Relaxed structures from a DFT study of HCOO adsorbed on Rh(111) precovered with 4.0 C per nm²

They can include metastable forms and reference structures, such as a clean host or a free molecule. Learned potentials proposed many of the starting structures, and made any amorphous part.

A slab (C5HO2Rh64), relaxed in rev-vdW-DF2 with the first 32 atoms held:
72
Lattice="10.7803 0 0 -5.3901 9.336 0 0 0 22.5" pbc="T T F"
Rh 0 1.556 6
Rh 2.695 1.556 6
Rh 5.39 1.556 6
Rh 8.085 1.556 6
Rh -1.347 3.89 6
Rh 1.347 3.89 6
Rh 4.043 3.89 6
Rh 6.738 3.89 6
Rh -2.695 6.224 6
Rh 0 6.224 6
Rh 2.695 6.224 6
Rh 5.39 6.224 6
Rh -4.043 8.558 6
Rh -1.348 8.558 6
Rh 1.348 8.558 6
Rh 4.043 8.558 6
Rh 1.347 0.778 8.2
Rh 4.043 0.778 8.2
Rh 6.738 0.778 8.2
Rh 9.433 0.778 8.2
Rh 0 3.112 8.2
Rh 2.695 3.112 8.2
Rh 5.39 3.112 8.2
Rh 8.085 3.112 8.2
Rh -1.347 5.446 8.2
Rh 1.347 5.446 8.2
Rh 4.043 5.446 8.2
Rh 6.738 5.446 8.2
Rh -2.695 7.78 8.2
Rh 0 7.78 8.2
Rh 2.695 7.78 8.2
Rh 5.39 7.78 8.2
Rh 6.733 2.333 10.346
Rh 6.731 7.011 10.342
Rh 5.385 0.006 10.372
Rh 8.078 0.006 10.36
Rh -1.345 2.341 10.376
Rh 1.345 2.334 10.353
Rh 4.038 2.34 10.379
Rh 0 4.679 10.383
Rh 2.7 4.668 10.367
Rh 5.391 4.662 10.367
Rh 8.079 4.663 10.359
Rh -1.356 7.014 10.385
Rh 1.337 7.005 10.377
Rh 4.043 7.014 10.369
Rh -5.38 9.332 10.371
Rh -2.686 9.328 10.399
Rh -1.346 3.917 12.514
Rh 4.027 3.924 12.529
Rh -0.055 1.534 12.619
Rh 2.736 1.53 12.608
Rh 5.341 1.525 12.598
Rh 8.124 1.558 12.602
Rh 6.728 3.932 12.595
Rh 1.336 3.974 12.595
Rh -2.651 6.184 12.567
Rh -0.046 6.209 12.623
Rh 5.337 6.179 12.598
Rh -4.052 8.592 12.597
Rh -1.304 8.576 12.623
Rh 1.321 8.557 12.625
Rh 2.703 6.17 12.664
Rh 4.06 8.6 12.662
C 6.732 2.344 13.599
C 1.353 2.365 13.584
C 6.734 6.973 13.575
C 2.678 7.786 13.668
O -0.176 6.361 14.701
O -1.219 8.388 14.701
C -0.705 7.371 15.252
H -0.719 7.363 16.359

A slab (C5HO2Rh64), relaxed in rev-vdW-DF2 with the first 32 atoms held:
72
Lattice="10.7803 0 0 -5.3901 9.336 0 0 0 22.5" pbc="T T F"
Rh 0 1.556 6
Rh 2.695 1.556 6
Rh 5.39 1.556 6
Rh 8.085 1.556 6
Rh -1.347 3.89 6
Rh 1.347 3.89 6
Rh 4.043 3.89 6
Rh 6.738 3.89 6
Rh -2.695 6.224 6
Rh 0 6.224 6
Rh 2.695 6.224 6
Rh 5.39 6.224 6
Rh -4.043 8.558 6
Rh -1.348 8.558 6
Rh 1.348 8.558 6
Rh 4.043 8.558 6
Rh 1.347 0.778 8.2
Rh 4.043 0.778 8.2
Rh 6.738 0.778 8.2
Rh 9.433 0.778 8.2
Rh 0 3.112 8.2
Rh 2.695 3.112 8.2
Rh 5.39 3.112 8.2
Rh 8.085 3.112 8.2
Rh -1.347 5.446 8.2
Rh 1.347 5.446 8.2
Rh 4.043 5.446 8.2
Rh 6.738 5.446 8.2
Rh -2.695 7.78 8.2
Rh 0 7.78 8.2
Rh 2.695 7.78 8.2
Rh 5.39 7.78 8.2
Rh -1.352 2.34 10.344
Rh 5.387 4.681 10.349
Rh 2.683 0.01 10.385
Rh 1.34 2.348 10.389
Rh 4.04 2.332 10.373
Rh 6.734 2.349 10.369
Rh -2.689 4.673 10.377
Rh 0.01 4.656 10.404
Rh 2.704 4.677 10.381
Rh -1.355 6.999 10.351
Rh 1.342 7.008 10.37
Rh 4.045 6.998 10.357
Rh 6.73 6.998 10.4
Rh -0.005 9.331 10.359
Rh 2.698 9.333 10.368
Rh 5.388 9.329 10.36
Rh 5.382 1.515 12.533
Rh -4.049 8.589 12.521
Rh 1.321 8.594 12.524
Rh 0.053 1.522 12.578
Rh 8.002 1.523 12.607
Rh 2.687 1.556 12.639
Rh 4.007 3.831 12.568
Rh -1.345 3.914 12.603
Rh 1.382 3.91 12.638
Rh 6.775 3.862 12.596
Rh -2.728 6.218 12.61
Rh 0.036 6.195 12.613
Rh 2.617 6.22 12.595
Rh -1.363 8.642 12.596
Rh 4.028 8.63 12.591
Rh 5.39 6.243 12.737
C 9.428 2.297 13.581
C 5.384 4.512 13.642
C -1.342 7.041 13.594
C 3.89 7.113 13.643
O 2.593 1.732 14.717
O 1.477 3.721 14.714
C 2.028 2.725 15.265
H 2.018 2.72 16.372

A slab (C5HO2Rh64), relaxed in rev-vdW-DF2 with the first 32 atoms held:
72
Lattice="10.7803 0 0 -5.3901 9.336 0 0 0 22.5" pbc="T T F"
Rh 0 1.556 6
Rh 2.695 1.556 6
Rh 5.39 1.556 6
Rh 8.085 1.556 6
Rh -1.347 3.89 6
Rh 1.347 3.89 6
Rh 4.043 3.89 6
Rh 6.738 3.89 6
Rh -2.695 6.224 6
Rh 0 6.224 6
Rh 2.695 6.224 6
Rh 5.39 6.224 6
Rh -4.043 8.558 6
Rh -1.348 8.558 6
Rh 1.348 8.558 6
Rh 4.043 8.558 6
Rh 1.347 0.778 8.2
Rh 4.043 0.778 8.2
Rh 6.738 0.778 8.2
Rh 9.433 0.778 8.2
Rh 0 3.112 8.2
Rh 2.695 3.112 8.2
Rh 5.39 3.112 8.2
Rh 8.085 3.112 8.2
Rh -1.347 5.446 8.2
Rh 1.347 5.446 8.2
Rh 4.043 5.446 8.2
Rh 6.738 5.446 8.2
Rh -2.695 7.78 8.2
Rh 0 7.78 8.2
Rh 2.695 7.78 8.2
Rh 5.39 7.78 8.2
Rh 5.375 4.668 10.343
Rh 1.346 7.003 10.342
Rh 0.011 0.009 10.371
Rh 2.691 0.014 10.351
Rh 5.381 0.005 10.379
Rh 1.352 2.332 10.357
Rh 4.049 2.32 10.43
Rh 6.723 2.332 10.382
Rh 9.421 2.333 10.381
Rh 0.009 4.663 10.373
Rh 2.699 4.663 10.377
Rh 8.078 4.671 10.353
Rh -4.036 6.997 10.373
Rh -1.349 7.009 10.364
Rh 4.033 7.005 10.374
Rh 2.699 9.334 10.383
Rh -1.392 3.911 12.528
Rh -2.679 6.198 12.527
Rh -0.101 1.543 12.594
Rh 5.414 1.536 12.617
Rh 8.078 1.555 12.638
Rh 1.327 3.948 12.602
Rh 4.016 3.88 12.603
Rh 6.798 3.867 12.569
Rh -0.071 6.187 12.618
Rh 2.721 6.221 12.605
Rh 5.377 6.289 12.609
Rh -4.094 8.506 12.6
Rh -1.309 8.515 12.576
Rh 1.356 8.603 12.575
Rh 4.065 8.575 12.552
Rh 2.696 1.558 12.718
C 1.196 2.413 13.632
C 5.424 4.67 13.587
C 1.33 7.012 13.6
C -2.682 9.167 13.643
O 5.605 1.513 14.693
O 7.884 1.559 14.717
C 6.738 1.534 15.257
H 6.726 1.528 16.363
